Relaxed structures: C2/m MgV2O6(001) on R-3c FeBO3(10-14)

4 cells of MgV2O6(001) on 2 of FeBO3(10-14), with [010] along [20-2-1]; the film is strained by +3.3% and −0.2% in the plane and −1.6% along its normal. The learned potential PET-MAD placed the film on the substrate, for up to three pairs of terminations. DFT then relaxed up to 6 Å on each side of the interface, with the rest of the substrate held and the rest of the film rigid, and the same atoms of each slab alone.

The interface (28 B, 28 Fe, 12 Mg, 156 O and 24 V atoms), relaxed in r2SCAN+rVV10:
248
Lattice="0 7.1662 0 -9.2278 0 0 0 0 50.4" pbc="T T F"
O -6.114 0.903 7.135
O -1.5 0.903 7.135
O -7.73 4.487 7.135
O -3.116 4.487 7.135
O -8.244 1.831 7.783
B -6.843 1.812 7.811
O -3.63 1.831 7.783
B -2.229 1.812 7.811
B -6.999 5.394 7.812
O -5.599 5.415 7.782
B -2.385 5.394 7.812
O -0.985 5.415 7.782
Fe -4.702 0.067 8.023
Fe -0.088 0.067 8.023
Fe -9.142 3.65 8.022
Fe -4.528 3.65 8.022
O -6.181 2.764 8.642
O -1.567 2.764 8.642
O -7.66 6.347 8.642
O -3.046 6.347 8.642
O -5.319 0.345 9.821
O -0.705 0.345 9.821
O -8.521 3.928 9.82
O -3.908 3.928 9.82
O -7.85 1.266 10.515
O -3.236 1.266 10.515
Fe -6.896 3.045 10.516
Fe -2.282 3.045 10.516
O -5.993 4.849 10.516
O -1.379 4.849 10.516
Fe -6.947 6.627 10.515
Fe -2.333 6.627 10.515
B -9.226 1.262 10.569
B -4.612 1.262 10.569
B -4.617 4.843 10.568
B -0.003 4.843 10.568
O -5.305 2.167 11.338
O -0.691 2.167 11.338
O -8.537 5.749 11.337
O -3.924 5.749 11.337
O -7.61 3.354 12.366
O -2.996 3.354 12.366
O -6.231 6.937 12.366
O -1.617 6.937 12.366
O -8.3 0.658 13.164
B -6.921 0.658 13.164
O -3.686 0.658 13.164
B -2.307 0.658 13.164
Fe -4.614 2.45 13.164
Fe 0 2.45 13.164
B -6.921 4.242 13.164
O -5.542 4.242 13.164
B -2.307 4.242 13.164
O -0.928 4.242 13.164
Fe -4.614 6.033 13.164
Fe 0 6.033 13.164
O -6.231 1.546 13.963
O -1.617 1.546 13.963
O -7.61 5.129 13.963
O -2.996 5.129 13.963
O -8.538 2.741 15.038
O -3.925 2.741 15.038
O -5.303 6.324 15.038
O -0.689 6.324 15.038
O -7.849 0.046 15.837
B -4.614 0.046 15.837
O -3.235 0.046 15.837
B 0 0.046 15.837
Fe -6.921 1.837 15.837
Fe -2.307 1.837 15.837
O -5.993 3.629 15.837
B -4.614 3.629 15.837
O -1.379 3.629 15.837
B 0 3.629 15.837
Fe -6.921 5.421 15.837
Fe -2.307 5.421 15.837
O -5.303 0.934 16.635
O -0.689 0.934 16.635
O -8.538 4.517 16.635
O -3.925 4.517 16.635
O -7.61 2.129 17.711
O -2.996 2.129 17.711
O -6.231 5.712 17.711
O -1.617 5.712 17.711
Fe -4.614 1.225 18.509
Fe 0 1.225 18.509
B -6.921 3.017 18.509
O -5.542 3.017 18.509
B -2.307 3.017 18.509
O -0.928 3.017 18.509
Fe -4.614 4.808 18.509
Fe 0 4.808 18.509
O -8.3 6.6 18.509
B -6.921 6.6 18.509
O -3.686 6.6 18.509
B -2.307 6.6 18.509
O -6.231 0.321 19.308
O -1.617 0.321 19.308
O -7.61 3.904 19.308
O -2.996 3.904 19.308
O -8.538 1.535 20.365
O -3.929 1.521 20.373
O -5.301 5.096 20.371
O -0.697 5.113 20.366
B -0.009 2.432 21.139
B -9.226 6.006 21.144
Fe -6.926 0.617 21.155
Fe -2.318 0.621 21.163
O -5.985 2.401 21.193
B -4.612 2.406 21.175
O -1.382 2.42 21.155
Fe -6.909 4.207 21.174
Fe -2.31 4.207 21.175
O -7.853 5.99 21.162
B -4.617 5.982 21.169
O -3.246 5.978 21.195
O -8.55 3.341 21.912
O -0.685 6.912 21.916
O -3.916 3.284 21.976
O -5.315 6.865 21.959
O -2.977 0.828 23.025
O -7.589 0.892 23.002
O -6.243 4.438 23.045
O -1.638 4.532 23.045
Fe -0.048 0.194 23.741
Fe -9.217 3.77 23.732
Fe -4.653 0.007 23.805
B -6.99 1.799 23.848
B -2.371 1.773 23.843
O -1.005 1.937 23.827
Fe -4.62 3.559 23.839
B -6.835 5.362 23.905
B -2.22 5.408 23.949
O -8.209 5.509 23.922
O -5.619 1.764 23.993
O -3.605 5.341 24.081
O -7.763 2.703 24.502
O -3.158 2.52 24.646
O -1.448 6.29 24.636
O -6.024 6.092 24.703
O -8.835 0.613 25.639
O -4.117 0.149 25.692
O -0.271 4.186 25.744
O -4.974 3.657 25.808
V -4.373 5.368 26.236
V -8.798 2.582 26.301
V -9.158 6.089 26.284
V -4.362 1.814 26.358
O -2.893 4.935 26.769
O -7.464 3.115 27.034
O -7.713 5.937 26.985
O -3.057 1.886 27.287
O -5.573 1.449 27.5
O -0.542 2.19 27.566
O -5.171 5.649 27.632
O -0.917 6.42 27.613
Mg -6.5 6.84 28.43
Mg -1.745 0.957 28.488
Mg -2.009 4.953 28.57
Mg -6.517 2.939 28.684
O -7.591 1.244 29.257
O -2.893 3.248 29.3
O -7.44 4.827 29.294
O -2.979 6.663 29.254
O -0.747 4.877 30.169
O -0.81 1.24 30.288
O -5.383 3.06 30.265
O -5.428 6.711 30.262
V -8.422 1.288 30.716
V -3.751 3.107 30.689
V -8.366 4.88 30.655
V -3.821 6.686 30.706
O -3.526 1.301 31.168
O -8.14 3.093 31.168
O -3.526 4.885 31.168
O -8.14 6.676 31.168
O -6.762 1.28 31.977
O -2.148 3.071 31.977
O -6.762 4.863 31.977
O -2.148 6.654 31.977
V -1.882 1.279 32.446
V -6.496 3.07 32.446
V -1.882 4.862 32.446
V -6.496 6.653 32.446
O -0.255 1.364 32.851
O -4.869 3.155 32.851
O -0.255 4.947 32.851
O -4.869 6.738 32.851
O -2.671 1.236 33.918
O -7.285 3.027 33.918
O -2.671 4.819 33.918
O -7.285 6.61 33.918
Mg -8.428 1.288 34.563
Mg -3.814 3.08 34.563
Mg -8.428 4.871 34.563
Mg -3.814 6.663 34.563
O -4.966 1.349 35.203
O -0.352 3.141 35.203
O -4.966 4.933 35.203
O -0.352 6.724 35.203
O -7.381 1.218 36.279
O -2.767 3.01 36.279
O -7.381 4.801 36.279
O -2.767 6.593 36.279
V -5.749 1.304 36.676
V -1.135 3.096 36.676
V -5.749 4.887 36.676
V -1.135 6.679 36.676
O -0.872 1.301 37.146
O -5.486 3.093 37.146
O -0.872 4.885 37.146
O -5.486 6.676 37.146
O -4.108 1.28 37.955
O -8.722 3.071 37.955
O -4.108 4.863 37.955
O -8.722 6.654 37.955
V -8.467 1.281 38.435
V -3.853 3.072 38.435
V -8.467 4.864 38.435
V -3.853 6.655 38.435
O -6.836 1.294 38.841
O -2.222 3.086 38.841
O -6.836 4.877 38.841
O -2.222 6.669 38.841
O -0.05 1.28 39.882
O -4.664 3.071 39.882
O -0.05 4.863 39.882
O -4.664 6.654 39.882
Mg -5.812 1.286 40.571
Mg -1.198 3.078 40.571
Mg -5.812 4.869 40.571
Mg -1.198 6.661 40.571
O -2.232 1.29 41.316
O -6.846 3.082 41.316
O -2.232 4.873 41.316
O -6.846 6.665 41.316
O -4.695 1.289 42.231
O -0.081 3.08 42.231
O -4.695 4.872 42.231
O -0.081 6.664 42.231
V -3.144 1.291 42.712
V -7.758 3.082 42.712
V -3.144 4.874 42.712
V -7.758 6.665 42.712
O -7.54 1.287 43.3
O -2.926 3.078 43.3
O -7.54 4.87 43.3
O -2.926 6.661 43.3

The strained slab of C2/m MgV2O6(001) alone (12 Mg, 72 O and 24 V atoms), relaxed in r2SCAN+rVV10:
108
Lattice="0 7.1662 0 -9.2278 0 0 0 0 30.72" pbc="T T F"
O -0.107 1.291 6.643
O -4.724 3.082 6.643
O -0.108 4.874 6.643
O -4.724 6.665 6.644
V -4.496 1.284 7.225
V -9.108 3.077 7.225
V -4.496 4.867 7.225
V -9.108 6.66 7.225
O -2.939 1.287 7.695
O -7.552 3.079 7.695
O -2.939 4.87 7.694
O -7.552 6.663 7.695
O -5.395 1.286 8.628
O -0.781 3.078 8.627
O -5.395 4.869 8.628
O -0.781 6.661 8.627
Mg -1.827 1.289 9.361
Mg -6.441 3.08 9.362
Mg -1.827 4.872 9.361
Mg -6.441 6.663 9.362
O -7.584 1.295 10.045
O -2.97 3.087 10.045
O -7.584 4.878 10.045
O -2.97 6.67 10.045
O -0.805 1.281 11.088
O -5.419 3.072 11.089
O -0.805 4.864 11.088
O -5.419 6.655 11.088
V -8.401 1.296 11.491
V -3.787 3.087 11.491
V -8.401 4.879 11.491
V -3.787 6.67 11.491
O -3.529 1.294 11.965
O -8.143 3.085 11.965
O -3.529 4.877 11.965
O -8.143 6.668 11.965
O -6.765 1.272 12.774
O -2.151 3.064 12.774
O -6.765 4.855 12.774
O -2.151 6.647 12.774
V -1.885 1.271 13.243
V -6.499 3.063 13.243
V -1.885 4.854 13.243
V -6.499 6.646 13.243
O -0.258 1.356 13.648
O -4.872 3.148 13.648
O -0.258 4.939 13.648
O -4.872 6.731 13.648
O -2.675 1.228 14.715
O -7.288 3.019 14.715
O -2.675 4.811 14.715
O -7.288 6.603 14.715
Mg -8.431 1.28 15.36
Mg -3.817 3.072 15.36
Mg -8.431 4.864 15.36
Mg -3.817 6.655 15.36
O -4.97 1.342 16
O -0.356 3.133 16
O -4.97 4.925 16
O -0.356 6.716 16
O -7.384 1.211 17.076
O -2.77 3.002 17.076
O -7.384 4.794 17.076
O -2.77 6.585 17.076
V -5.752 1.297 17.473
V -1.139 3.088 17.473
V -5.752 4.88 17.473
V -1.139 6.671 17.473
O -0.875 1.294 17.943
O -5.489 3.085 17.943
O -0.875 4.877 17.943
O -5.489 6.668 17.943
O -4.111 1.272 18.752
O -8.725 3.064 18.752
O -4.111 4.855 18.752
O -8.725 6.647 18.752
V -8.47 1.273 19.232
V -3.856 3.065 19.232
V -8.47 4.856 19.232
V -3.856 6.648 19.232
O -6.839 1.286 19.638
O -2.225 3.078 19.638
O -6.839 4.869 19.638
O -2.225 6.661 19.638
O -0.053 1.272 20.679
O -4.667 3.063 20.679
O -0.053 4.855 20.679
O -4.667 6.647 20.679
Mg -5.815 1.278 21.368
Mg -1.201 3.07 21.368
Mg -5.815 4.862 21.368
Mg -1.201 6.653 21.368
O -2.235 1.283 22.113
O -6.849 3.074 22.113
O -2.235 4.866 22.113
O -6.849 6.657 22.113
O -4.698 1.281 23.028
O -0.084 3.073 23.028
O -4.698 4.864 23.028
O -0.084 6.656 23.028
V -3.147 1.283 23.509
V -7.761 3.075 23.509
V -3.147 4.866 23.509
V -7.761 6.658 23.509
O -7.543 1.279 24.097
O -2.929 3.071 24.097
O -7.543 4.862 24.097
O -2.929 6.654 24.097
